Relaxed point defects in Al2STe2 (Cc)

Each is one defect in a periodic cell, named by the atoms that it adds and removes. Nearby atoms may have rearranged, and its site needn't be the most stable one. Unless it was free, the lattice is the bulk crystal's, which may come from another functional.

Ge in place of one Al atom (Al19GeS10Te20, charge -1), relaxed in r2SCAN+rVV10:
50
Lattice="9.23 0 -6.8152 0 12.2091 0 8.2167 6.1046 6.7241" pbc="T T T"
S 9.431 5.017 -4.168
Te 6.095 7.069 -4.196
Te 9.417 9.023 -4.17
Te 9.583 13.2 -4.195
Te 5.921 2.871 -4.09
S 5.956 11.137 -4.053
Al 11.509 5.026 -3.469
Al 8.473 3.192 -3.376
Al 11.941 9.306 -3.412
Al 8.073 11.211 -3.371
Al 4.948 9.314 -3.328
S 15.233 7.364 -1.059
Te 15.288 15.355 -0.859
Te 4.991 5.189 -0.804
Te 11.916 5.182 -0.838
S 8.278 7.263 -0.827
Te 11.73 9.383 -0.769
Te 8.436 11.279 -0.754
Te 15.418 11.265 -0.812
Te 1.326 11.361 -0.759
S 4.828 13.342 -0.78
S 11.77 13.344 -0.826
Te 1.287 3.085 -0.728
Te 8.267 3.286 -0.717
S 1.329 7.129 -0.75
Te 4.748 9.389 -0.689
Al 3.751 2.94 -0.069
Al 10.346 7.201 -0.075
Al 13.83 13.253 -0.081
Al 3.405 7.164 -0.045
Al 0.428 9.001 -0.033
Al 7.286 9.036 0.041
Al 14.246 9.013 -0.009
Al 6.887 13.307 -0.044
Al 10.788 15.139 0.003
Ge 16.251 18.1 0.365
S 7.189 4.983 2.541
Te 10.797 7.053 2.522
S 10.721 11.085 2.497
Te 3.659 2.874 2.614
Te 3.842 7.044 2.579
S 3.728 11.093 2.606
Te 7.339 13.135 2.57
Te 7.197 8.977 2.672
Te 10.645 15.1 2.653
Al 12.749 11.157 3.313
Al 6.18 15.398 3.316
Al 9.233 5.065 3.359
Al 5.787 11.116 3.369
Al 9.744 9.344 3.46

Ge in place of one Al atom (Al19GeS10Te20, charge -3), loosely relaxed in r2SCAN+rVV10:
50
Lattice="9.23 0 -6.8152 0 12.2091 0 8.2167 6.1046 6.7241" pbc="T T T"
Te 9.739 12.883 -4.515
Te 6.056 7.028 -4.161
Te 9.4 8.887 -4.153
S 5.98 11.078 -4.178
Te 5.87 2.839 -4.11
S 9.287 4.812 -4.094
Al 8.079 11.143 -3.532
Al 11.95 9.207 -3.446
Al 4.901 9.314 -3.376
Al 11.275 4.742 -3.252
Ge 8.979 2.874 -2.789
Te 1.441 11.242 -0.961
Te 4.869 5.215 -0.87
S 15.231 7.314 -0.942
Te 8.427 11.479 -0.882
S 11.845 13.258 -0.876
Te 12.017 5.309 -0.784
S 1.302 7.259 -0.822
S 8.279 7.383 -0.813
Te 11.743 9.404 -0.816
Te 15.403 11.271 -0.801
Al 10.669 15.177 -0.811
Te 1.292 3.218 -0.742
Te 4.773 9.394 -0.721
S 4.879 13.38 -0.738
Te 15.221 15.455 -0.724
Te 8.136 3.681 -0.098
Al 10.368 7.243 -0.104
Al 3.828 2.949 0.015
Al 3.353 7.207 -0.026
Al 0.332 9.05 0.014
Al 7.32 9.206 -0.019
Al 13.851 13.288 -0.038
Al 6.954 13.578 0.002
Al 14.234 9.024 0.065
Te 10.734 15.085 2.408
Te 10.753 7.018 2.504
S 10.611 11.127 2.541
Te 3.704 6.909 2.557
Te 7.145 9.021 2.618
S 3.728 11.009 2.577
Te 7.307 13.168 2.646
Te 3.662 2.806 2.653
S 7.032 5.155 2.916
Al 9.225 4.882 3.127
Al 12.717 11.046 3.201
Al 9.688 9.298 3.34
Al 5.755 11.157 3.403
Al 6.145 15.424 3.442
Al 8.076 7.117 6.574

Ge in place of one Al atom (Al19GeS10Te20, charge -2, atomic moments summing to 0.5 μB), relaxed in r2SCAN+rVV10:
50
Lattice="9.23 0 -6.8152 0 12.2091 0 8.2167 6.1046 6.7241" pbc="T T T"
Te 9.656 12.911 -4.46
S 9.493 4.95 -4.167
Te 6.041 7.014 -4.188
S 5.95 11.065 -4.226
Te 6.03 2.858 -4.055
Te 9.404 8.892 -4.118
Al 11.54 5.107 -3.455
Al 8.025 11.12 -3.514
Al 4.891 9.291 -3.444
Al 11.93 9.309 -3.412
Ge 9.28 3.048 -2.841
S 15.198 7.278 -0.936
Te 1.434 11.224 -0.885
Te 8.376 11.397 -0.874
S 11.777 13.262 -0.867
Te 4.838 5.186 -0.844
Te 11.932 5.25 -0.846
S 1.269 7.218 -0.783
S 8.259 7.298 -0.786
Te 4.749 9.381 -0.787
Te 11.742 9.388 -0.771
Te 15.366 11.26 -0.803
Te 1.247 3.209 -0.732
S 4.752 13.301 -0.701
Te 15.207 15.445 -0.747
Al 10.617 15.146 -0.5
Te 8 3.522 -0.278
Al 17.27 7.11 -0.222
Al 3.346 7.217 -0.079
Al 10.351 7.226 -0.088
Al 13.808 13.278 -0.067
Al 3.774 2.918 0.033
Al 0.296 9.016 0.04
Al 7.282 9.123 -0.023
Al 6.842 13.429 -0.004
Al 14.245 8.995 0.098
Te 10.663 15.093 2.394
Te 10.796 7.03 2.523
Te 3.866 7.099 2.52
S 10.664 11.09 2.534
Te 7.164 9.02 2.621
S 3.715 11.085 2.583
Te 7.306 13.134 2.619
Te 3.662 2.903 2.679
S 7.094 5.117 2.825
Al 9.257 4.946 3.224
Al 12.758 11.006 3.226
Al 9.701 9.295 3.355
Al 5.749 11.145 3.404
Al 6.185 15.409 3.419

Ge in place of one Al atom (Al39GeS20Te40, charge +1), relaxed in r2SCAN+rVV10:
100
Lattice="4.7273 -12.2091 6.7423 4.7273 12.2091 6.7423 -12.7193 -6.1046 6.8334" pbc="T T T"
S -3.308 -1.149 2.624
Te 0.351 0.883 2.613
Te 0.167 -3.255 2.691
Al -1.265 -1.129 3.402
Al 2.273 4.968 3.376
Al -4.293 -2.94 3.455
Te -4.31 -7.027 5.996
Te 2.688 -7.021 5.977
S -7.918 -4.969 6.027
S -0.936 -4.969 5.985
Te -0.819 -0.923 6.006
S -4.444 1.147 5.993
S 2.547 1.138 5.969
Te 2.674 5.183 5.982
Te -0.956 -8.954 6.08
Te 2.522 -2.853 6.062
Te -4.454 -2.849 6.097
Te -0.978 3.272 6.097
Al 4.628 -11.104 6.694
Al 1.12 -5.016 6.747
Al 4.615 1.086 6.725
Al 1.572 -9.28 6.778
Al -5.857 -5.013 6.783
Al -1.934 -3.201 6.832
Al -2.404 1.055 6.78
Al 1.596 2.919 6.83
Al 1.12 7.206 6.755
Al -8.899 -3.182 6.853
Te 5.048 0.904 9.341
S -2.026 4.885 9.286
Te -8.912 -11.297 9.409
Te -1.925 -11.287 9.383
S -9.047 -7.256 9.414
S -2.03 -7.284 9.365
S 4.879 -7.313 9.386
Te -5.423 -5.198 9.398
Te 1.562 -5.193 9.366
Te 4.891 -3.266 9.43
S -5.551 -1.158 9.402
S 1.429 -1.159 9.361
Te -1.935 0.891 9.379
S 4.924 4.957 9.355
Te 1.561 7.011 9.365
Te -5.58 -9.368 9.481
Te 1.394 -9.397 9.465
Te -9.067 -3.288 9.496
Te -2.086 -3.283 9.471
Te -5.584 2.834 9.495
Te 1.413 2.821 9.46
Al 3.487 -1.103 10.123
Al 0.009 4.994 10.123
Al 6.99 5.004 10.095
Al -3.468 -13.316 10.163
Ge 3.905 -9.121 10.213
Al -3.059 -9.037 10.219
Al -6.983 -7.204 10.17
Al 0.001 -7.17 10.176
Al -6.536 -2.939 10.237
Al 0.437 -2.932 10.205
Al -3.492 -1.123 10.16
Al -3.051 3.155 10.2
Al 3.946 3.167 10.177
Al -10.021 -9.041 10.256
S 3.79 -4.971 12.738
Te 3.916 -0.924 12.739
Te -3.055 -13.129 12.779
S -6.693 -11.082 12.794
Te -6.552 -7.029 12.787
Te 0.414 -7.024 12.783
S -3.189 -4.971 12.779
Te 0.274 -2.843 12.844
Te 7.252 -2.847 12.803
Te -3.065 -0.925 12.774
S -6.687 1.14 12.793
S 0.305 1.138 12.752
S 7.275 1.117 12.752
Te -3.214 3.254 12.839
Te -6.543 5.187 12.803
Te -6.698 -15.043 12.87
Te -3.232 -8.949 12.86
Te -6.706 -2.85 12.876
Al -4.627 -11.124 13.531
Al -1.133 -4.999 13.541
Al -4.621 1.091 13.534
Al 2.364 1.089 13.508
Al -7.668 -9.288 13.619
Al -0.712 -9.291 13.595
Al -4.181 -3.188 13.605
Al 2.799 -3.186 13.568
Al -7.673 2.922 13.62
Al -0.69 2.918 13.58
Te -4.215 -11.316 16.155
S -4.307 -7.262 16.169
Te -0.69 -5.19 16.154
Te -4.334 -3.266 16.249
Te 2.641 -3.276 16.212
S -0.803 -1.137 16.152
Al -2.246 -7.201 16.919
Al -5.306 -9.038 16.997
Al -1.806 -2.919 16.964

Ge in place of one Al atom (Al39GeS20Te40, atomic moments summing to 0.6 μB), relaxed in r2SCAN+rVV10:
100
Lattice="4.7273 -12.2091 6.7423 4.7273 12.2091 6.7423 -12.7193 -6.1046 6.8334" pbc="T T T"
S -3.298 -1.149 2.617
Te 0.381 0.841 2.556
Te 0.165 -3.271 2.687
Al -1.234 -1.1 3.365
Al 2.289 5.037 3.362
Al -4.292 -2.925 3.451
Te -4.31 -7.02 6.025
Te 2.659 -7.025 5.981
S -7.924 -4.96 6.042
S -0.949 -4.946 5.996
Te -0.821 -0.898 5.985
S -4.417 1.145 6.02
S 2.532 1.149 5.988
Te 2.663 5.185 5.983
Te -0.977 -8.949 6.075
Te -4.458 -2.84 6.091
Te 2.52 -2.849 6.058
Te -0.977 3.32 6.228
Al 4.602 -11.131 6.713
Al 1.113 -5.006 6.745
Al 4.597 1.099 6.732
Al 1.118 7.204 6.749
Al 1.538 -9.287 6.804
Al -5.86 -5.003 6.787
Al -1.932 -3.158 6.822
Al -2.359 1.116 6.787
Al 1.551 2.926 6.84
Al -8.92 -3.178 6.861
S 4.965 -7.171 9.31
Te 5.035 0.919 9.347
S 4.919 4.957 9.349
Te -8.914 -11.297 9.425
Te -1.942 -11.287 9.386
Te 1.322 -9.387 9.427
S -9.04 -7.257 9.42
S -2.097 -7.231 9.382
Te -5.436 -5.187 9.404
Te 1.543 -5.198 9.36
Te 4.89 -3.253 9.431
S 1.428 -1.152 9.362
S -5.551 -1.147 9.407
Te -1.938 0.908 9.403
S -2.068 4.97 9.416
Te 1.547 7.021 9.367
Te -5.584 -9.363 9.489
Te -2.086 -3.251 9.463
Te -9.072 -3.248 9.504
Te 1.407 2.849 9.473
Te -5.574 2.853 9.475
Al -0.03 -7.201 10.119
Al 3.487 -1.093 10.122
Al 6.979 5.007 10.104
Al -3.494 -13.304 10.158
Al -3.062 -9.025 10.211
Ge 3.943 -9.01 10.202
Al -6.982 -7.201 10.179
Al -6.545 -2.927 10.235
Al 0.438 -2.932 10.195
Al -3.493 -1.098 10.169
Al -3.053 3.174 10.223
Al 3.926 3.181 10.186
Al 0.002 5.01 10.153
Al -10.031 -9.038 10.251
Te 0.407 -7.023 12.735
S 3.784 -4.959 12.74
Te 3.904 -0.915 12.738
S 7.263 1.141 12.721
Te -3.079 -13.126 12.775
S -6.688 -11.068 12.804
Te -6.567 -7.019 12.795
S -3.2 -4.96 12.778
Te 0.268 -2.849 12.834
Te 7.248 -2.847 12.8
Te -3.077 -0.925 12.784
S -6.684 1.135 12.795
S 0.287 1.139 12.771
Te -6.561 5.175 12.771
Te -6.717 -15.067 12.871
Te -3.218 -8.955 12.852
Te -6.716 -2.848 12.874
Te -3.226 3.254 12.862
Al -4.623 -11.109 13.547
Al -1.135 -5.007 13.522
Al 2.354 1.099 13.509
Al -7.677 -9.282 13.624
Al -0.693 -9.284 13.579
Al -4.194 -3.182 13.61
Al 2.791 -3.177 13.566
Al -4.624 1.092 13.551
Al -7.674 2.919 13.619
Al -0.701 2.926 13.591
Te -0.704 -5.188 16.136
S -0.826 -1.148 16.143
Te -4.161 -11.266 16.162
S -4.319 -7.241 16.154
Te 2.637 -3.252 16.207
Te -4.341 -3.26 16.25
Al -2.256 -7.203 16.903
Al -5.304 -9.021 16.992
Al -1.817 -2.928 16.973

Ge in place of one Al atom (Al19GeS10Te20, charge +1), relaxed in HSE06:
50
Lattice="9.23 0 -6.8152 0 12.2091 0 8.2167 6.1046 6.7241" pbc="T T T"
S 9.393 4.895 -4.179
Te 6.065 7.021 -4.229
S 5.937 11.047 -4.226
Te 9.557 13.109 -4.22
Te 5.924 2.841 -4.105
Te 9.405 8.984 -4.145
Al 11.504 4.966 -3.434
Al 4.954 9.268 -3.375
Al 11.935 9.268 -3.405
Al 7.966 11.088 -3.417
Ge 8.42 3.091 -3.348
Te 15.366 11.305 -0.878
Te 4.891 5.198 -0.803
Te 11.874 5.193 -0.833
S 1.28 7.248 -0.775
S 8.279 7.248 -0.824
S 15.239 7.231 -0.827
Te 11.75 9.373 -0.769
Te 1.399 11.302 -0.794
Te 8.387 11.29 -0.819
S 4.772 13.358 -0.817
S 11.745 13.356 -0.843
Te 15.223 15.48 -0.817
Te 1.269 3.282 -0.724
Te 8.235 3.274 -0.743
Te 4.764 9.36 -0.743
Al 17.321 7.223 -0.153
Al 10.339 7.22 -0.072
Al 14.274 9.05 -0.063
Al 13.818 13.318 -0.114
Al 3.787 2.934 0.015
Al 3.349 7.214 -0.041
Al 0.29 9.041 0.027
Al 7.276 9.021 0.008
Al 6.819 13.27 -0.045
Al 10.8 15.145 0.009
S 7.239 4.87 2.438
Te 10.79 7.028 2.534
S 3.693 11.033 2.548
S 10.705 11.022 2.496
Te 7.296 13.1 2.547
Te 3.771 6.992 2.572
Te 7.144 8.935 2.644
Te 10.64 15.046 2.637
Te 3.665 2.833 2.655
Al 9.257 5.004 3.306
Al 5.745 11.092 3.322
Al 12.729 11.153 3.318
Al 9.668 9.279 3.361
Al 6.202 15.365 3.37

Ge in place of one Al atom (Al19GeS10Te20, charge -1), relaxed in HSE06:
50
Lattice="9.23 0 -6.8152 0 12.2091 0 8.2167 6.1046 6.7241" pbc="T T T"
Ge 8.515 3.472 -5.009
Te 6.042 7.027 -4.187
S 5.936 11.063 -4.173
Te 9.548 13.18 -4.183
Te 5.939 2.859 -4.05
Te 9.374 9.012 -4.13
S 9.376 5.189 -3.819
Al 11.517 5.019 -3.401
Al 4.933 9.286 -3.352
Al 11.904 9.275 -3.406
Al 7.994 11.193 -3.415
Te 1.346 3.142 -0.757
Te 8.257 3.191 -0.833
Te 11.908 5.122 -0.789
Te 4.926 5.171 -0.808
S 8.246 7.191 -0.765
S 15.268 7.233 -0.812
Te 11.712 9.299 -0.779
Te 1.423 11.234 -0.809
Te 15.289 11.249 -0.846
Te 8.393 11.273 -0.8
S 11.747 13.322 -0.801
Te 15.228 15.431 -0.764
S 1.286 7.186 -0.713
Te 4.771 9.316 -0.713
S 4.836 13.28 -0.686
Al 10.334 7.128 -0.091
Al 17.338 7.119 -0.053
Al 13.799 13.295 -0.064
Al 3.858 2.897 0.017
Al 3.367 7.158 -0.016
Al 7.301 9.018 0.011
Al 14.207 8.972 0.044
Al 6.941 13.375 -0.009
Al 10.653 15.086 -0.028
Al 0.305 9.002 0.05
Te 10.774 7.003 2.525
S 7.14 4.981 2.635
Te 3.818 7.032 2.596
S 3.674 11.054 2.585
S 10.665 11.085 2.551
Te 7.284 13.116 2.628
Te 10.64 15.057 2.637
Te 3.638 2.863 2.662
Te 7.151 8.971 2.659
Al 9.224 4.982 3.31
Al 9.693 9.276 3.325
Al 5.728 11.118 3.347
Al 12.735 11.088 3.291
Al 6.172 15.377 3.411

Ge in place of one Al atom (Al19GeS10Te20, charge -2, atomic moments summing to 0.5 μB), relaxed in HSE06:
50
Lattice="9.23 0 -6.8152 0 12.2091 0 8.2167 6.1046 6.7241" pbc="T T T"
Te 9.65 12.914 -4.459
S 9.494 4.913 -4.151
Te 6.027 7.005 -4.185
S 5.957 11.039 -4.231
Te 6.037 2.872 -4.065
Te 9.406 8.9 -4.125
Al 8.027 11.116 -3.515
Al 11.537 5.106 -3.445
Al 4.89 9.279 -3.44
Al 11.929 9.298 -3.419
Ge 9.311 3.025 -2.826
Te 4.842 5.187 -0.862
S 15.2 7.299 -0.932
Te 1.419 11.239 -0.882
Te 8.36 11.406 -0.88
S 11.782 13.278 -0.851
Te 11.924 5.258 -0.838
S 1.277 7.238 -0.773
S 8.265 7.323 -0.786
Te 4.756 9.368 -0.787
Te 11.743 9.378 -0.789
Te 15.349 11.263 -0.809
Te 15.212 15.436 -0.759
Te 1.258 3.197 -0.739
S 4.752 13.321 -0.696
Al 10.627 15.159 -0.492
Te 8.019 3.512 -0.28
Al 17.267 7.12 -0.216
Al 3.354 7.215 -0.075
Al 10.351 7.236 -0.084
Al 13.811 13.283 -0.056
Al 3.778 2.937 0.038
Al 0.298 9.033 0.042
Al 7.284 9.14 -0.019
Al 6.84 13.438 -0.003
Al 14.238 9.009 0.099
Te 10.671 15.116 2.374
Te 10.777 7.016 2.519
Te 3.859 7.089 2.522
S 10.653 11.076 2.533
Te 7.163 9.022 2.618
S 3.719 11.068 2.579
Te 7.29 13.126 2.611
Te 3.661 2.915 2.681
S 7.098 5.097 2.826
Al 9.256 4.938 3.234
Al 12.748 10.995 3.215
Al 9.697 9.28 3.352
Al 5.747 11.139 3.405
Al 6.186 15.395 3.415

Ge in place of one Al atom (Al19GeS10Te20, charge -3), loosely relaxed in HSE06:
50
Lattice="9.23 0 -6.8152 0 12.2091 0 8.2167 6.1046 6.7241" pbc="T T T"
Te 9.744 12.885 -4.501
Te 6.028 7.019 -4.157
Te 9.407 8.896 -4.153
S 5.989 11.051 -4.185
Te 5.886 2.858 -4.115
S 9.306 4.804 -4.097
Al 11.953 9.197 -3.458
Al 8.083 11.141 -3.532
Al 4.893 9.305 -3.378
Al 11.29 4.768 -3.267
Ge 8.978 2.88 -2.791
Te 4.861 5.214 -0.884
S 15.234 7.332 -0.932
Te 1.427 11.253 -0.95
Te 8.407 11.484 -0.886
S 11.848 13.267 -0.864
Te 11.998 5.306 -0.791
S 1.306 7.273 -0.8
S 8.284 7.402 -0.804
Te 11.745 9.392 -0.839
Te 15.378 11.276 -0.806
Al 10.668 15.177 -0.845
Te 1.299 3.198 -0.744
Te 4.778 9.377 -0.73
S 4.869 13.396 -0.729
Te 15.225 15.452 -0.739
Te 8.168 3.652 -0.071
Al 10.369 7.253 -0.096
Al 3.826 2.965 0.024
Al 3.359 7.208 -0.019
Al 0.331 9.064 0.023
Al 7.316 9.218 -0.013
Al 13.85 13.3 -0.029
Al 6.949 13.583 -0.005
Al 14.226 9.037 0.067
Te 10.743 15.114 2.373
Te 10.733 7.001 2.504
S 10.599 11.114 2.541
Te 3.707 6.903 2.559
Te 7.161 9.032 2.618
S 3.734 10.997 2.573
Te 7.288 13.153 2.625
Te 3.662 2.826 2.662
S 7.048 5.132 2.921
Al 9.235 4.868 3.156
Al 12.704 11.035 3.194
Al 9.694 9.283 3.344
Al 5.753 11.149 3.406
Al 6.155 15.405 3.435
Al 8.072 7.12 6.594
